Relaxed structures from a DFT study of the etch step NF3(g) → F (on 1 Pt) + NF2 (on 1 Pt) (NF3 breaking its N-F bond) on bare Pt(111)

They can include metastable forms and reference structures, such as a clean host or a free molecule. Learned potentials proposed many of the starting structures, and made any amorphous part.

A slab (F3NPt64), relaxed in r2SCAN+rVV10 with the first 32 atoms held:
68
Lattice="11.1024 0 0 -5.5512 9.615 0 0 0 22.5" pbc="T T F"
Pt 0 1.603 6
Pt 2.776 1.603 6
Pt 5.551 1.603 6
Pt 8.327 1.603 6
Pt -1.388 4.006 6
Pt 1.388 4.006 6
Pt 4.163 4.006 6
Pt 6.939 4.006 6
Pt -2.776 6.41 6
Pt 0 6.41 6
Pt 2.776 6.41 6
Pt 5.551 6.41 6
Pt -4.163 8.814 6
Pt -1.388 8.814 6
Pt 1.388 8.814 6
Pt 4.163 8.814 6
Pt 1.388 0.801 8.266
Pt 4.163 0.801 8.266
Pt 6.939 0.801 8.266
Pt 9.715 0.801 8.266
Pt 0 3.205 8.266
Pt 2.776 3.205 8.266
Pt 5.551 3.205 8.266
Pt 8.327 3.205 8.266
Pt -1.388 5.609 8.266
Pt 1.388 5.609 8.266
Pt 4.163 5.609 8.266
Pt 6.939 5.609 8.266
Pt -2.776 8.012 8.266
Pt 0 8.012 8.266
Pt 2.776 8.012 8.266
Pt 5.551 8.012 8.266
Pt 0 0.001 10.503
Pt 8.325 0.002 10.503
Pt -1.388 2.403 10.509
Pt 1.386 2.401 10.503
Pt 4.163 2.406 10.509
Pt 6.94 2.401 10.503
Pt -2.774 4.807 10.503
Pt -0.003 4.806 10.503
Pt 2.774 4.807 10.509
Pt 5.552 4.806 10.509
Pt -1.389 7.222 10.528
Pt 1.39 7.21 10.509
Pt 4.163 7.212 10.509
Pt 6.937 7.209 10.509
Pt -2.766 9.609 10.528
Pt -0.01 9.608 10.528
Pt -0.003 1.603 12.79
Pt 2.765 1.622 12.785
Pt 5.56 1.624 12.78
Pt 8.328 1.602 12.791
Pt -1.388 4.002 12.79
Pt 1.387 4.004 12.79
Pt 4.162 4.012 12.793
Pt 6.939 4.006 12.79
Pt -2.789 6.39 12.785
Pt 0.013 6.389 12.78
Pt 2.78 6.407 12.793
Pt 5.546 6.407 12.794
Pt -4.188 8.81 12.781
Pt 1.409 8.811 12.785
Pt 4.162 8.814 12.79
Pt -1.39 8.813 12.856
N -1.388 8.811 15.173
F 4.886 0.2 15.774
F -0.879 7.682 15.773
F -2.62 8.933 15.774

A slab (F3NPt64), relaxed in r2SCAN+rVV10 with the first 32 atoms held:
68
Lattice="11.1024 0 0 -5.5512 9.615 0 0 0 22.5" pbc="T T F"
Pt 0 1.603 6
Pt 2.776 1.603 6
Pt 5.551 1.603 6
Pt 8.327 1.603 6
Pt -1.388 4.006 6
Pt 1.388 4.006 6
Pt 4.163 4.006 6
Pt 6.939 4.006 6
Pt -2.776 6.41 6
Pt 0 6.41 6
Pt 2.776 6.41 6
Pt 5.551 6.41 6
Pt -4.163 8.814 6
Pt -1.388 8.814 6
Pt 1.388 8.814 6
Pt 4.163 8.814 6
Pt 1.388 0.801 8.266
Pt 4.163 0.801 8.266
Pt 6.939 0.801 8.266
Pt 9.715 0.801 8.266
Pt 0 3.205 8.266
Pt 2.776 3.205 8.266
Pt 5.551 3.205 8.266
Pt 8.327 3.205 8.266
Pt -1.388 5.609 8.266
Pt 1.388 5.609 8.266
Pt 4.163 5.609 8.266
Pt 6.939 5.609 8.266
Pt -2.776 8.012 8.266
Pt 0 8.012 8.266
Pt 2.776 8.012 8.266
Pt 5.551 8.012 8.266
Pt 0 0.003 10.503
Pt 8.327 0.003 10.503
Pt -1.388 2.404 10.51
Pt 1.386 2.402 10.503
Pt 4.163 2.406 10.509
Pt 6.941 2.402 10.503
Pt -2.773 4.807 10.504
Pt -0.003 4.807 10.503
Pt 2.774 4.807 10.508
Pt 5.553 4.807 10.509
Pt -1.388 7.223 10.527
Pt 1.39 7.21 10.509
Pt 4.163 7.213 10.509
Pt 6.937 7.21 10.509
Pt -2.767 9.611 10.525
Pt -0.008 9.61 10.525
Pt -0.002 1.604 12.79
Pt 2.767 1.621 12.783
Pt 5.56 1.621 12.782
Pt 8.329 1.604 12.79
Pt -1.388 4.005 12.791
Pt 1.388 4.006 12.79
Pt 4.163 4.011 12.792
Pt 6.94 4.006 12.79
Pt -2.787 6.393 12.785
Pt 0.012 6.393 12.784
Pt 2.78 6.408 12.792
Pt 5.547 6.408 12.792
Pt -4.184 8.812 12.783
Pt 1.409 8.813 12.784
Pt 4.163 8.815 12.79
Pt -1.388 8.813 12.852
N -1.387 8.822 15.201
F 4.267 0.442 15.8
F -0.37 8.117 15.802
F -2.506 8.295 15.803

A slab (F3NPt64), relaxed in r2SCAN+rVV10 with the first 32 atoms held:
68
Lattice="11.1024 0 0 -5.5512 9.615 0 0 0 22.5" pbc="T T F"
Pt 0 1.603 6
Pt 2.776 1.603 6
Pt 5.551 1.603 6
Pt 8.327 1.603 6
Pt -1.388 4.006 6
Pt 1.388 4.006 6
Pt 4.163 4.006 6
Pt 6.939 4.006 6
Pt -2.776 6.41 6
Pt 0 6.41 6
Pt 2.776 6.41 6
Pt 5.551 6.41 6
Pt -4.163 8.814 6
Pt -1.388 8.814 6
Pt 1.388 8.814 6
Pt 4.163 8.814 6
Pt 1.388 0.801 8.266
Pt 4.163 0.801 8.266
Pt 6.939 0.801 8.266
Pt 9.715 0.801 8.266
Pt 0 3.205 8.266
Pt 2.776 3.205 8.266
Pt 5.551 3.205 8.266
Pt 8.327 3.205 8.266
Pt -1.388 5.609 8.266
Pt 1.388 5.609 8.266
Pt 4.163 5.609 8.266
Pt 6.939 5.609 8.266
Pt -2.776 8.012 8.266
Pt 0 8.012 8.266
Pt 2.776 8.012 8.266
Pt 5.551 8.012 8.266
Pt 0 0.003 10.51
Pt 2.776 0.003 10.51
Pt 5.552 0.003 10.51
Pt 8.328 0.003 10.51
Pt -1.387 2.405 10.509
Pt 1.388 2.406 10.51
Pt 4.163 2.407 10.51
Pt 6.94 2.406 10.51
Pt -2.775 4.81 10.508
Pt 0.001 4.81 10.508
Pt 2.776 4.81 10.51
Pt 5.551 4.81 10.51
Pt -4.165 7.215 10.509
Pt -1.387 7.214 10.508
Pt 1.39 7.214 10.509
Pt 4.163 7.214 10.51
Pt 0.002 1.609 12.791
Pt 2.777 1.61 12.791
Pt 5.552 1.61 12.791
Pt 8.328 1.61 12.79
Pt -1.387 4.012 12.785
Pt 1.39 4.012 12.791
Pt 4.164 4.013 12.791
Pt 6.939 4.013 12.79
Pt -2.776 6.418 12.785
Pt 0.002 6.417 12.786
Pt 2.777 6.416 12.792
Pt 5.551 6.416 12.792
Pt -4.162 8.821 12.791
Pt -1.387 8.822 12.79
Pt 1.389 8.821 12.791
Pt 4.165 8.82 12.791
F -1.479 4.359 15.934
F -0.284 6.14 15.93
F -2.424 6.285 15.931
N -1.395 5.596 16.547
